Relaxed point defects in Zn3WN4 (Pmn21)

Each is one defect in a periodic cell, named by the atoms that it adds and removes. Nearby atoms may have rearranged, and its site needn't be the most stable one. Unless it was free, the lattice is the bulk crystal's, which may come from another functional.

N in place of one W atom (N33W7Zn24, charge -4, atomic moments summing to 0.7 μB), loosely relaxed in r2SCAN:
64
Lattice="6.5143 5.6347 -5.3081 6.5143 -5.6347 -5.3081 -6.5143 5.6347 -5.3081" pbc="T T T"
N 6.577 4.734 -14.116
Zn 8.122 3.819 -13.244
Zn 4.141 3.623 -12.81
N 2.398 3.352 -11.699
N 9.716 0.873 -11.43
N 3.254 6.641 -11.415
N 1.572 9.452 -11.264
N 6.495 0.804 -11.246
N 8.049 3.766 -11.233
N 5.155 3.674 -11.149
Zn 1.675 1.89 -10.68
Zn 4.848 1.799 -10.562
Zn 8.121 1.855 -10.613
W 6.534 4.673 -10.593
Zn 2.657 4.852 -10.578
Zn 1.652 7.603 -10.585
N 0.637 5.352 -10.274
Zn -1.459 3.911 -9.12
N 0.149 5.027 -8.999
N 6.472 -0.923 -8.711
N 9.77 -0.676 -8.672
N 6.514 4.639 -8.703
N 3.26 -0.787 -8.55
N -1.696 1.915 -8.622
N 1.709 1.9 -8.62
N 8.204 1.869 -8.577
N 3.246 4.836 -8.613
N 1.729 7.559 -8.55
N 4.845 1.808 -8.524
N -1.824 7.536 -8.496
Zn -0.03 0.97 -8.018
W 3.244 0.987 -7.972
W 9.798 1.036 -7.989
Zn 4.857 3.757 -7.97
Zn 8.211 3.796 -7.982
Zn 1.519 3.853 -8.039
W 3.237 6.598 -7.973
Zn 7.927 -1.928 -7.942
Zn -0.063 6.713 -7.94
Zn 4.919 -1.838 -7.733
Zn 6.563 0.861 -7.735
N 3.24 1.011 -6.116
N 6.525 -4.838 -5.953
N -0.029 0.796 -5.997
N 1.525 3.772 -5.971
N -3.22 6.383 -6.049
N 4.97 3.735 -5.922
N 4.794 -1.943 -5.828
N -1.484 3.758 -5.815
N 6.572 0.799 -5.671
Zn 4.874 -3.815 -5.425
Zn 3.213 -0.92 -5.433
Zn -1.609 1.845 -5.314
Zn 1.569 1.855 -5.346
Zn -3.2 4.579 -5.271
Zn 3.265 4.614 -5.328
W -0.004 4.673 -5.293
W 6.525 4.673 -5.316
Zn 4.912 1.811 -5.196
N 1.627 1.751 -3.358
N 3.273 -0.761 -3.329
N -1.727 1.849 -3.257
Zn -0.038 0.913 -2.671
W 3.187 0.944 -2.603

Zn in place of one N atom (N31W8Zn25, charge +1), loosely relaxed in r2SCAN:
64
Lattice="6.5143 5.6347 -5.3081 6.5143 -5.6347 -5.3081 -6.5143 5.6347 -5.3081" pbc="T T T"
N 6.513 4.67 -14.053
Zn 4.859 3.793 -13.271
Zn 8.167 3.793 -13.271
N 3.261 0.951 -11.424
N 9.765 0.951 -11.423
N 3.249 6.582 -11.41
N 1.605 3.747 -11.262
N 6.513 0.894 -11.193
N 4.974 3.795 -11.249
N 8.052 3.794 -11.249
N 1.537 9.442 -11.246
Zn 1.614 1.861 -10.619
Zn 4.859 1.891 -10.598
Zn 8.167 1.89 -10.597
Zn 3.258 4.681 -10.633
W 6.513 4.675 -10.623
Zn 1.622 7.519 -10.639
W -0.001 10.318 -10.614
N 6.512 -0.963 -8.947
Zn -0.005 4.72 -8.818
N 6.513 4.679 -8.754
N 3.269 -0.822 -8.594
N 9.756 -0.823 -8.595
N -1.724 1.818 -8.588
N 1.72 1.818 -8.588
N 4.789 1.849 -8.583
N 8.236 1.849 -8.582
N 3.242 4.804 -8.599
N -1.717 7.489 -8.604
N 1.714 7.489 -8.603
Zn 4.886 -1.891 -8.099
Zn 8.137 -1.891 -8.098
Zn 6.512 0.947 -8.107
Zn -0.001 0.941 -7.968
W 3.267 0.936 -7.962
W 9.759 0.934 -7.962
Zn 4.903 3.767 -7.961
Zn 8.123 3.766 -7.96
W 3.246 6.578 -7.967
Zn -1.887 3.617 -7.779
Zn 1.881 3.62 -7.782
Zn -0.001 6.972 -7.785
N 3.261 0.947 -6.102
N 4.905 -1.888 -5.953
W 6.513 -0.956 -5.992
N 6.512 0.894 -5.964
N 6.513 -4.82 -5.925
N -0.002 0.802 -5.942
N 1.61 3.736 -5.853
N 4.975 3.807 -5.937
N -1.613 3.737 -5.85
W 0.001 4.678 -5.505
Zn 4.899 -3.774 -5.311
Zn 3.252 -0.954 -5.324
Zn -1.621 1.815 -5.285
Zn 1.617 1.816 -5.286
Zn 4.887 1.885 -5.333
Zn -3.287 4.702 -5.3
Zn 3.284 4.7 -5.301
N 3.272 -0.831 -3.291
N -1.718 1.81 -3.264
N 1.716 1.81 -3.265
W 3.266 0.943 -2.66
Zn -0.002 0.933 -2.639

Zn in place of one N atom (N31W8Zn25, charge -1), loosely relaxed in r2SCAN:
64
Lattice="6.5143 5.6347 -5.3081 6.5143 -5.6347 -5.3081 -6.5143 5.6347 -5.3081" pbc="T T T"
N 6.516 4.543 -14.193
Zn 4.907 3.759 -13.258
Zn 8.123 3.76 -13.256
W 3.326 6.593 -13.275
N 3.268 0.955 -11.404
N 9.764 0.953 -11.403
N 3.367 6.653 -11.389
N 6.516 0.822 -11.258
N 4.864 3.731 -11.256
N 8.169 3.725 -11.254
N 1.546 3.855 -11.25
N 1.581 9.387 -11.257
Zn 1.615 1.908 -10.742
Zn 4.871 1.809 -10.556
Zn 8.162 1.807 -10.556
Zn 3.282 4.745 -10.61
Zn 1.661 7.492 -10.619
W 6.517 4.128 -10.451
N 6.516 -0.942 -8.754
N 0.001 4.678 -8.754
N -1.769 1.906 -8.726
N 1.772 1.907 -8.725
N 3.217 -0.811 -8.589
N 9.814 -0.813 -8.59
N 6.516 4.581 -8.608
N 3.266 4.833 -8.585
N -1.711 7.466 -8.592
N 1.712 7.465 -8.59
N 4.786 1.768 -8.531
N 8.246 1.769 -8.531
Zn 0.002 0.938 -8.358
Zn 4.862 -1.818 -7.957
Zn 8.169 -1.819 -7.958
W 3.191 0.96 -7.967
Zn 4.835 3.717 -7.955
Zn 8.196 3.717 -7.954
Zn -1.634 3.765 -7.98
Zn 1.636 3.765 -7.981
W -3.245 6.596 -7.955
Zn 0.001 6.583 -7.983
W 3.247 6.595 -7.955
Zn 6.516 0.944 -7.937
Zn -0.001 0.663 -6.121
N 3.147 1.017 -6.08
N 6.516 -4.824 -5.97
N -1.567 3.896 -5.961
N 1.568 3.894 -5.962
N 4.97 -1.779 -5.94
N 6.515 0.85 -5.909
N 4.936 3.753 -5.949
Zn 4.902 -3.726 -5.434
W 6.516 4.629 -5.415
Zn 3.234 -0.891 -5.301
W 6.516 -0.921 -5.311
Zn 4.855 1.857 -5.313
Zn -3.295 4.715 -5.303
W 0.001 4.712 -5.319
Zn 3.297 4.715 -5.304
Zn -1.633 2.061 -5.201
Zn 1.636 2.061 -5.202
N 3.251 -0.8 -3.276
N -1.726 1.88 -3.212
N 1.727 1.878 -3.214
Zn 0.001 0.89 -2.766

Zn in place of one N atom (N31W8Zn25, charge -3), loosely relaxed in r2SCAN:
64
Lattice="6.5143 5.6347 -5.3081 6.5143 -5.6347 -5.3081 -6.5143 5.6347 -5.3081" pbc="T T T"
N 6.527 4.652 -14.03
Zn 4.906 3.728 -13.235
Zn 8.15 3.754 -13.228
W 3.305 6.642 -13.229
N 9.858 1.009 -11.462
N 3.241 0.954 -11.384
N 3.271 6.657 -11.368
N 6.458 0.933 -11.283
N 4.93 3.737 -11.216
N 8.05 3.732 -11.213
N 1.539 3.828 -11.164
N 1.577 9.441 -11.243
Zn 1.614 1.912 -10.708
Zn 3.245 4.724 -10.721
Zn 4.851 1.837 -10.561
Zn 8.15 1.751 -10.64
W 6.485 4.58 -10.587
Zn 1.607 7.528 -10.615
W 0.062 10.329 -10.593
N -0.087 4.769 -8.853
Zn 8.19 -1.868 -8.819
N 1.702 1.763 -8.67
N 6.493 4.643 -8.714
N 3.312 4.897 -8.677
N 6.468 -0.883 -8.596
N 3.238 -0.83 -8.567
N 8.252 1.83 -8.594
N -1.666 1.882 -8.577
N -1.757 7.492 -8.6
N 1.708 7.499 -8.6
N 9.885 -0.748 -8.484
N 4.757 1.869 -8.541
Zn 1.596 3.793 -8.232
Zn 4.882 -1.862 -7.954
W 3.224 0.939 -7.957
Zn 0.021 0.951 -7.96
Zn 6.509 1 -7.956
Zn 8.15 3.746 -7.962
Zn -0.007 6.591 -7.961
W 3.286 6.633 -8.021
Zn -1.577 3.796 -7.931
Zn 4.798 3.777 -7.924
W -3.256 6.547 -7.936
N 3.232 0.842 -6.092
N -0.089 0.664 -5.958
Zn 1.628 3.728 -5.993
N -1.667 3.792 -5.96
N 6.513 -4.813 -5.933
N 4.956 -1.855 -5.939
N 6.499 0.896 -5.944
N 5.105 3.77 -5.927
W 6.499 -0.905 -5.394
Zn 4.934 -3.735 -5.293
Zn 3.255 -1.025 -5.288
Zn -1.54 1.935 -5.332
Zn 4.813 1.87 -5.314
Zn -3.262 4.709 -5.274
Zn 3.472 4.796 -5.261
Zn 1.552 1.609 -5.235
W -0.245 4.835 -5.192
N 3.252 -0.849 -3.268
N -1.674 1.878 -3.313
N 1.698 1.742 -3.189
Zn -0.04 0.923 -2.641

Zn in place of one N atom (N31W8Zn25, charge +2, atomic moments summing to 0.8 μB), loosely relaxed in r2SCAN:
64
Lattice="6.5143 5.6347 -5.3081 6.5143 -5.6347 -5.3081 -6.5143 5.6347 -5.3081" pbc="T T T"
N 6.512 4.682 -14.076
Zn 4.902 3.781 -13.273
Zn 8.122 3.782 -13.273
W 3.275 6.592 -13.267
N 3.253 0.955 -11.424
N 9.772 0.956 -11.424
N 3.242 6.587 -11.408
N 1.593 3.754 -11.334
N 1.54 9.43 -11.251
N 4.968 3.794 -11.248
N 8.057 3.794 -11.249
N 6.513 0.817 -11.095
Zn 1.607 1.876 -10.611
Zn 4.833 1.903 -10.608
Zn 8.193 1.903 -10.608
Zn 3.243 4.677 -10.629
W 6.513 4.67 -10.623
Zn 1.609 7.513 -10.624
Zn -0.002 4.742 -9.093
N 6.513 4.659 -8.754
N 6.513 -0.978 -8.581
N 3.21 -0.794 -8.61
N 9.815 -0.795 -8.61
N -1.701 1.862 -8.574
N 1.697 1.862 -8.574
N 4.749 1.872 -8.596
N 8.276 1.872 -8.596
N 3.182 4.78 -8.586
N -1.682 7.467 -8.582
N 1.678 7.467 -8.581
Zn 4.685 -1.989 -8.121
Zn 8.339 -1.988 -8.121
Zn 6.513 1.168 -8.117
Zn -0.002 0.935 -7.979
W 3.235 0.958 -7.96
Zn 4.866 3.788 -7.964
Zn 8.16 3.788 -7.965
W -3.223 6.554 -7.969
W 3.22 6.554 -7.969
Zn -1.756 3.669 -7.755
Zn 1.752 3.669 -7.756
Zn -0.002 6.855 -7.73
W 6.512 -0.963 -6.315
N 3.27 0.953 -6.1
N 4.918 -1.882 -6.026
N -0.001 0.794 -5.952
N 6.513 0.87 -6.023
N 6.513 -4.813 -5.931
N 4.972 3.796 -5.942
N -1.542 3.78 -5.783
N 1.54 3.78 -5.783
Zn 4.906 -3.759 -5.303
Zn 3.268 -0.957 -5.322
Zn -1.614 1.799 -5.308
Zn 1.612 1.799 -5.308
Zn 4.904 1.878 -5.317
Zn -3.305 4.716 -5.314
Zn 3.303 4.716 -5.315
W 6.513 4.685 -5.323
W -0.001 4.678 -5.205
N 3.329 -0.855 -3.279
N -1.736 1.751 -3.295
N 1.732 1.751 -3.294
Zn -0.003 0.915 -2.645

Zn in place of one N atom (N31W8Zn25, charge -2, atomic moments summing to 0.7 μB), loosely relaxed in r2SCAN:
64
Lattice="6.5143 5.6347 -5.3081 6.5143 -5.6347 -5.3081 -6.5143 5.6347 -5.3081" pbc="T T T"
N 6.522 4.656 -14.034
Zn 4.904 3.732 -13.24
Zn 8.147 3.754 -13.234
W 3.287 6.631 -13.239
N 9.83 0.947 -11.43
N 3.255 0.961 -11.391
N 3.268 6.645 -11.38
N 6.482 0.93 -11.277
N 8.053 3.749 -11.212
N 1.537 3.818 -11.164
N 4.956 3.771 -11.225
N 1.586 9.434 -11.235
Zn 1.611 1.901 -10.713
Zn 3.244 4.714 -10.731
Zn 8.156 1.786 -10.621
Zn 4.862 1.871 -10.571
W 6.502 4.624 -10.596
Zn 1.613 7.515 -10.605
W 0.065 10.32 -10.597
N -0.098 4.764 -8.853
Zn 8.154 -1.85 -8.795
N 1.696 1.763 -8.671
N 6.507 4.654 -8.73
N 3.313 4.888 -8.687
N 6.43 -0.873 -8.599
N 3.232 -0.819 -8.565
N 8.243 1.84 -8.584
N -1.685 1.873 -8.574
N 4.752 1.877 -8.557
N -1.752 7.491 -8.599
N 1.71 7.487 -8.585
N 9.858 -0.766 -8.501
Zn 1.598 3.788 -8.286
W 3.224 0.949 -7.962
Zn 0.011 0.951 -7.964
Zn 8.155 3.756 -7.953
Zn -0.01 6.585 -7.965
W 3.273 6.605 -7.997
Zn 4.863 -1.87 -7.94
Zn 6.499 1.009 -7.949
Zn -1.592 3.791 -7.943
Zn 4.819 3.783 -7.946
W -3.258 6.566 -7.94
N 3.26 0.85 -6.092
N -1.654 3.771 -5.954
Zn 1.615 3.762 -6.027
N 6.513 -4.826 -5.934
N 4.949 -1.875 -5.933
N -0.04 0.737 -5.94
N 6.512 0.88 -5.944
N 5.112 3.751 -5.946
W 6.494 -0.92 -5.394
Zn 4.918 -3.757 -5.294
Zn 3.264 -1.022 -5.284
Zn -1.576 1.907 -5.307
Zn 4.848 1.854 -5.313
Zn -3.267 4.715 -5.269
Zn 1.635 1.588 -5.213
Zn 3.524 4.749 -5.234
W -0.297 4.858 -5.191
N 3.25 -0.829 -3.264
N -1.697 1.866 -3.288
N 1.69 1.771 -3.205
Zn -0.039 0.931 -2.638

W in place of one N atom (N31W9Zn24, charge +1), loosely relaxed in r2SCAN:
64
Lattice="6.5143 5.6347 -5.3081 6.5143 -5.6347 -5.3081 -6.5143 5.6347 -5.3081" pbc="T T T"
N 6.514 4.354 -14.201
Zn 4.822 3.733 -13.276
Zn 8.207 3.734 -13.278
W 3.251 6.62 -13.261
N 3.102 6.563 -11.424
N 3.287 0.961 -11.325
N 9.743 0.96 -11.325
N 5.029 3.901 -11.273
N 8.001 3.901 -11.274
N 1.552 9.412 -11.348
N 6.515 0.797 -11.236
N 1.551 3.773 -11.191
W 6.516 4.941 -10.768
Zn 1.607 1.855 -10.557
Zn 4.941 1.935 -10.624
Zn 8.09 1.934 -10.624
Zn 3.267 4.684 -10.645
Zn 1.56 7.531 -10.599
N 6.514 4.874 -8.896
N -0.001 4.714 -8.751
N 6.515 -0.955 -8.688
N 3.253 -0.774 -8.618
N 9.777 -0.775 -8.618
N 4.783 1.887 -8.611
N 8.248 1.887 -8.611
N 3.319 4.871 -8.615
N -1.713 7.463 -8.571
N 1.713 7.463 -8.57
N -1.611 1.855 -8.42
N 1.61 1.855 -8.416
Zn -0.001 0.452 -8.136
Zn 4.947 3.818 -8.066
Zn 8.081 3.818 -8.066
Zn -1.73 3.867 -8.112
Zn 1.729 3.869 -8.112
W 3.264 0.986 -7.953
Zn 6.515 0.981 -7.979
Zn 4.861 -1.811 -7.918
Zn 8.169 -1.811 -7.917
W -3.235 6.603 -7.888
Zn 0 6.598 -7.933
W 3.236 6.603 -7.888
W 0.001 2.331 -6.602
N 3.411 0.929 -6.116
N 6.514 0.799 -5.953
N -1.507 3.682 -6.013
N 1.509 3.682 -6.014
N 4.963 3.777 -6.039
N 6.514 -4.822 -5.887
N 4.964 -1.861 -5.883
Zn -3.237 4.639 -5.352
Zn 3.238 4.638 -5.352
W 6.515 4.622 -5.42
Zn 3.248 -0.95 -5.338
W 6.515 -0.949 -5.31
Zn 4.954 1.896 -5.292
Zn 4.907 -3.779 -5.249
W 0.001 4.678 -5.238
Zn -1.811 1.63 -5.109
Zn 1.81 1.629 -5.106
N 3.196 -0.764 -3.307
N -1.765 1.897 -3.145
N 1.765 1.896 -3.142
Zn -0.001 1.036 -2.624

W in place of one N atom (N31W9Zn24, charge +3, atomic moments summing to 1.8 μB), loosely relaxed in r2SCAN:
64
Lattice="6.5143 5.6347 -5.3081 6.5143 -5.6347 -5.3081 -6.5143 5.6347 -5.3081" pbc="T T T"
N 6.513 4.645 -14.066
W 3.344 6.66 -13.282
Zn 4.914 3.736 -13.246
Zn 8.113 3.736 -13.247
N 3.272 6.624 -11.424
N 1.567 3.757 -11.156
N 4.975 3.793 -11.224
N 8.053 3.793 -11.225
N 1.534 9.48 -11.229
N 6.514 0.742 -11.137
Zn 1.897 1.697 -10.75
Zn 4.926 1.897 -10.603
Zn 8.103 1.898 -10.603
Zn 3.268 4.703 -10.607
W 6.514 4.663 -10.578
Zn 1.626 7.542 -10.628
W 0 10.367 -10.604
W 0.001 3.043 -9.793
N 6.514 4.668 -8.706
N 3.187 -0.759 -8.562
N 9.838 -0.759 -8.561
N -1.606 1.916 -8.644
N 1.603 1.914 -8.644
N 4.721 1.888 -8.59
N 8.307 1.888 -8.59
N 3.155 4.78 -8.575
N -1.652 7.449 -8.605
N 1.652 7.448 -8.605
N 6.514 -1.007 -8.426
Zn 4.611 -1.992 -8.008
Zn 8.418 -1.994 -8.003
W 3.17 1.026 -7.974
Zn 6.514 1.324 -8.034
W -3.182 6.543 -7.995
W 3.183 6.544 -7.995
Zn -0.002 0.831 -7.887
Zn 4.827 3.817 -7.942
Zn 8.202 3.817 -7.942
Zn 0 6.574 -7.902
Zn -1.453 3.934 -7.822
Zn 1.454 3.934 -7.822
W 6.514 -0.859 -6.382
N 3.24 0.989 -6.116
N -3.082 6.489 -6.133
N 3.082 6.49 -6.133
N 6.513 0.931 -5.983
N 0 0.793 -5.899
N 4.979 3.846 -5.92
N 6.514 -4.689 -5.843
N 4.948 -1.876 -5.848
N -1.493 3.794 -5.774
N 1.493 3.793 -5.775
Zn 4.619 -3.939 -5.441
Zn 3.246 -0.932 -5.3
Zn -1.603 1.834 -5.286
Zn 1.602 1.834 -5.286
Zn 4.885 1.908 -5.319
Zn -3.259 4.646 -5.272
Zn 3.258 4.646 -5.272
W 0.001 4.669 -5.09
N 3.36 -0.856 -3.268
N -1.747 1.773 -3.248
N 1.747 1.772 -3.247
Zn 0 0.942 -2.629

W in place of one N atom (N31W9Zn24, charge +5, atomic moments summing to 1.8 μB), loosely relaxed in r2SCAN:
64
Lattice="6.5143 5.6347 -5.3081 6.5143 -5.6347 -5.3081 -6.5143 5.6347 -5.3081" pbc="T T T"
N 6.514 4.613 -14.065
W 3.347 6.666 -13.279
Zn 4.9 3.745 -13.233
Zn 8.127 3.745 -13.234
N 3.383 0.9 -11.437
N 9.645 0.901 -11.438
N 3.257 6.584 -11.432
N 4.946 3.789 -11.214
N 8.082 3.789 -11.214
N 1.537 9.42 -11.232
N 6.514 0.782 -11.139
Zn 1.744 1.75 -11.01
N 1.405 3.79 -10.958
Zn 4.881 1.9 -10.585
Zn 8.147 1.9 -10.586
W 6.514 4.632 -10.581
Zn 3.245 4.687 -10.581
Zn 1.623 7.505 -10.621
W 0.003 2.904 -9.436
N 6.514 4.609 -8.72
N 3.17 -0.737 -8.573
N 9.857 -0.737 -8.572
N -1.552 1.937 -8.615
N 1.552 1.935 -8.613
N 4.715 1.869 -8.576
N 8.313 1.868 -8.576
N 3.159 4.783 -8.552
N -1.663 7.456 -8.604
N 1.662 7.455 -8.604
N 6.514 -0.988 -8.417
Zn 4.631 -1.968 -8.308
Zn 8.396 -1.967 -8.31
W 3.169 1.031 -7.97
Zn 6.514 1.381 -8.01
W -3.188 6.553 -7.996
W 3.189 6.553 -7.996
Zn 4.822 3.811 -7.932
Zn 8.206 3.811 -7.933
Zn -0.001 0.715 -7.836
Zn 0 6.764 -7.829
Zn -1.51 4.009 -7.72
Zn 1.511 4.009 -7.719
W 6.516 -0.893 -6.426
N 3.256 0.95 -6.123
N 6.513 0.879 -5.999
N 6.513 -4.807 -5.934
N 0 0.774 -5.876
N 4.977 3.786 -5.923
Zn 4.768 -3.885 -5.695
N 5.109 -1.844 -5.653
N -1.511 3.818 -5.702
N 1.511 3.818 -5.702
Zn 3.268 -0.948 -5.272
Zn -1.608 1.813 -5.323
Zn 1.607 1.813 -5.322
Zn 4.89 1.871 -5.313
Zn -3.326 4.7 -5.295
Zn 3.325 4.7 -5.296
W 6.514 4.664 -5.307
W 0 4.719 -5.1
N -1.732 1.766 -3.267
N 1.731 1.766 -3.263
N 3.356 -0.852 -3.244
Zn -0.001 0.883 -2.718

W in place of one N atom (N31W9Zn24, charge +7), loosely relaxed in r2SCAN:
64
Lattice="6.5143 5.6347 -5.3081 6.5143 -5.6347 -5.3081 -6.5143 5.6347 -5.3081" pbc="T T T"
N 6.514 4.552 -14.017
Zn 4.842 3.709 -13.212
Zn 8.186 3.708 -13.213
W 3.302 6.61 -13.237
Zn 1.726 1.953 -11.602
N 3.234 6.575 -11.393
N 6.514 0.843 -11.236
N 4.966 3.759 -11.202
N 8.063 3.758 -11.203
N 1.504 9.512 -11.194
N 1.416 3.767 -10.933
Zn 1.624 7.582 -10.661
Zn 4.877 1.86 -10.556
Zn 8.151 1.86 -10.556
Zn 3.295 4.672 -10.611
W 6.515 4.569 -10.518
W 0 4.856 -10.537
W 0 10.372 -10.548
W -0.001 2.272 -9.489
N 6.514 -0.861 -8.745
N 6.514 4.57 -8.654
N 3.204 -0.765 -8.551
N 3.226 4.768 -8.602
N -1.672 7.456 -8.649
N 1.671 7.455 -8.648
N 9.823 -0.765 -8.55
N 4.729 1.827 -8.538
N 8.298 1.827 -8.537
N -1.485 1.857 -8.478
N 1.481 1.856 -8.477
Zn 4.862 -1.774 -8.266
Zn 8.165 -1.773 -8.261
Zn 6.514 1.025 -7.979
W 3.177 6.54 -8.033
W 3.209 0.975 -7.93
Zn 4.857 3.753 -7.897
Zn 8.171 3.752 -7.898
Zn -1.66 3.897 -7.844
Zn 1.658 3.895 -7.846
Zn -0.001 6.901 -7.825
Zn 0 0.502 -7.554
Zn 4.788 -3.681 -6.293
N -3.141 6.548 -6.177
N 3.141 6.547 -6.176
N 3.28 0.94 -6.086
N 6.514 0.901 -5.969
N -1.554 3.821 -5.881
N 1.554 3.821 -5.883
N 5.009 3.878 -5.885
N 6.516 -4.576 -5.681
N 0 0.782 -5.66
N 5.1 -1.869 -5.617
Zn 4.89 1.947 -5.353
Zn 3.22 -0.963 -5.302
Zn -1.66 1.91 -5.322
Zn 1.66 1.911 -5.323
Zn -3.29 4.737 -5.296
W 0.001 4.732 -5.307
Zn 3.288 4.736 -5.295
N 3.288 -0.865 -3.293
Zn 0 0.916 -3.162
N -1.728 1.883 -3.165
N 1.729 1.883 -3.167
W 3.337 0.907 -2.726

W in place of one N atom (N31W9Zn24, charge -1), loosely relaxed in r2SCAN:
64
Lattice="6.5143 5.6347 -5.3081 6.5143 -5.6347 -5.3081 -6.5143 5.6347 -5.3081" pbc="T T T"
N 6.515 4.607 -14.064
W 3.328 6.654 -13.299
Zn 4.91 3.658 -13.247
Zn 8.12 3.659 -13.246
N 1.686 3.771 -11.503
N 3.223 0.949 -11.414
N 9.803 0.946 -11.416
N 3.283 6.594 -11.443
N 6.514 0.795 -11.27
N 1.527 9.366 -11.251
N 4.99 3.756 -11.225
N 8.04 3.755 -11.224
Zn 1.603 1.952 -10.739
Zn 3.227 4.653 -10.652
Zn 4.894 1.819 -10.648
Zn 8.135 1.818 -10.648
W 6.515 4.649 -10.603
Zn 1.607 7.427 -10.605
N 6.513 -0.843 -8.761
W -0.011 3.272 -8.801
N 6.514 4.653 -8.744
N 3.105 -0.741 -8.581
N 9.921 -0.745 -8.582
N 4.78 1.815 -8.59
N 8.249 1.815 -8.591
N -1.622 1.971 -8.605
N 1.624 1.985 -8.594
N 3.434 4.888 -8.623
N -1.726 7.397 -8.582
N 1.725 7.398 -8.584
Zn 0.002 6.036 -8.253
Zn 4.817 -1.779 -8.137
Zn 8.207 -1.778 -8.133
W 3.186 1.024 -7.989
Zn 4.922 3.717 -7.962
Zn 8.107 3.717 -7.962
W 3.329 6.64 -7.984
Zn 0.008 0.729 -7.898
Zn 6.515 0.95 -7.844
Zn -1.894 4.215 -7.625
Zn 1.891 4.197 -7.636
N 4.827 -1.866 -6.198
N 3.232 0.961 -6.134
N 6.517 -4.891 -5.967
N 0.001 0.793 -5.918
N 4.988 3.733 -5.942
N 6.514 0.773 -5.819
N -1.643 3.828 -5.705
N 1.642 3.827 -5.71
W 6.514 -1.173 -5.533
Zn 4.911 -3.688 -5.439
Zn 3.289 -0.981 -5.344
Zn 4.907 1.793 -5.295
Zn -1.623 1.872 -5.342
Zn 1.623 1.873 -5.341
W 6.515 4.632 -5.328
Zn -3.382 4.728 -5.254
W 0.001 4.706 -5.291
Zn 3.378 4.727 -5.257
N 3.078 -0.742 -3.314
N -1.668 1.892 -3.325
N 1.665 1.895 -3.324
Zn 0 0.953 -2.691
W 3.182 1.01 -2.673

W in place of one N atom (N31W9Zn24, charge -3), loosely relaxed in r2SCAN:
64
Lattice="6.5143 5.6347 -5.3081 6.5143 -5.6347 -5.3081 -6.5143 5.6347 -5.3081" pbc="T T T"
N 6.57 4.724 -13.965
Zn 4.927 3.789 -13.275
Zn 8.193 3.803 -13.207
N 3.232 6.6 -11.46
N 3.337 0.91 -11.319
N 4.969 3.644 -11.249
N 1.573 3.828 -11.244
N 8.085 3.758 -11.191
N 1.595 9.444 -11.248
Zn 5.059 1.708 -10.664
Zn 8.21 1.786 -10.709
Zn 3.32 4.674 -10.734
Zn 1.6 7.526 -10.678
Zn 1.69 1.925 -10.573
W 6.473 4.534 -10.541
W 0.09 10.347 -10.534
N 6.67 -1.07 -8.884
N -0.186 4.899 -8.946
N 3.356 5.017 -8.757
N 4.958 1.803 -8.67
N 8.284 1.826 -8.668
N 6.422 4.581 -8.658
N 1.735 7.544 -8.655
N 3.267 -0.864 -8.568
N 9.842 -0.798 -8.608
N -1.684 1.87 -8.631
N 1.82 1.919 -8.586
N -1.758 7.521 -8.577
Zn 4.972 -1.797 -8.069
Zn 6.604 0.843 -8.129
Zn 1.534 4.426 -8.137
W 3.338 6.721 -8.056
Zn 8.234 -1.875 -7.979
W 3.409 0.973 -8.023
W 9.815 0.962 -8.021
Zn 8.119 3.729 -7.974
Zn -1.561 3.768 -7.98
Zn -0.002 6.732 -8
Zn 0.034 1.055 -7.893
W -3.227 6.533 -7.877
Zn 4.603 3.657 -7.828
W 1.856 2.672 -6.582
N 3.358 6.552 -6.191
N 6.517 0.867 -6.081
N 3.273 1.063 -6.092
N 0.15 6.322 -6.064
N 4.946 -1.811 -6.017
N -1.587 3.778 -5.982
N -0.18 0.604 -5.876
N 6.555 -4.775 -5.817
N 5.132 3.82 -5.845
W 6.488 -0.891 -5.459
W 0.139 4.451 -5.52
Zn -1.683 1.894 -5.393
Zn 3.143 4.542 -5.407
Zn 4.899 -3.721 -5.344
Zn 3.241 -0.837 -5.335
Zn 4.859 1.914 -5.291
Zn -3.212 4.657 -5.264
Zn 0.83 1.914 -4.582
N 3.249 -0.839 -3.262
N -1.574 1.902 -3.337
N 1.674 1.724 -2.892
Zn -0.112 0.751 -2.47

W in place of one N atom (N31W9Zn24, charge +2, atomic moments summing to 0.9 μB), loosely relaxed in r2SCAN:
64
Lattice="6.5143 5.6347 -5.3081 6.5143 -5.6347 -5.3081 -6.5143 5.6347 -5.3081" pbc="T T T"
N 6.513 4.642 -14.06
Zn 4.918 3.714 -13.256
Zn 8.109 3.714 -13.258
W 3.337 6.643 -13.275
N 3.28 6.622 -11.412
N 6.515 0.75 -11.155
N 4.984 3.793 -11.229
N 8.042 3.793 -11.231
N 1.533 9.474 -11.226
N 1.568 3.802 -11.067
Zn 1.895 1.713 -10.722
Zn 4.93 1.895 -10.612
Zn 8.099 1.896 -10.612
Zn 3.285 4.714 -10.603
W 6.514 4.674 -10.578
Zn 1.62 7.523 -10.636
W 0 10.366 -10.598
W 0.003 3.062 -9.773
N 6.513 4.672 -8.706
N 3.178 -0.783 -8.563
N 9.847 -0.782 -8.563
N -1.619 1.877 -8.627
N 1.622 1.875 -8.627
N 4.721 1.887 -8.6
N 8.31 1.888 -8.6
N 3.21 4.802 -8.571
N -1.648 7.425 -8.61
N 1.648 7.424 -8.61
N 6.517 -0.999 -8.459
Zn 6.516 1.295 -8.062
Zn 4.63 -1.967 -8.007
Zn 8.399 -1.968 -7.992
W 3.179 1.009 -7.966
Zn 0 6.445 -7.963
W -3.197 6.554 -7.988
W 3.197 6.554 -7.989
Zn 0.001 0.829 -7.88
Zn 4.841 3.804 -7.935
Zn 8.185 3.804 -7.936
Zn -1.478 3.959 -7.877
Zn 1.479 3.958 -7.876
W 6.507 -0.87 -6.388
N 3.232 0.988 -6.103
N -3.094 6.497 -6.123
N 3.094 6.499 -6.124
N 6.512 0.937 -6.018
N 0 0.802 -5.892
N 4.981 3.839 -5.917
N 6.513 -4.69 -5.827
N -1.495 3.799 -5.811
N 1.498 3.799 -5.815
N 4.944 -1.827 -5.739
Zn 4.621 -3.924 -5.413
Zn 3.224 -0.919 -5.295
Zn -1.605 1.856 -5.29
Zn 1.605 1.857 -5.288
Zn 4.891 1.89 -5.327
Zn -3.255 4.643 -5.276
Zn 3.254 4.643 -5.275
W 0.003 4.675 -5.116
N 3.304 -0.833 -3.261
N -1.735 1.797 -3.24
N 1.735 1.797 -3.239
Zn 0 0.945 -2.617
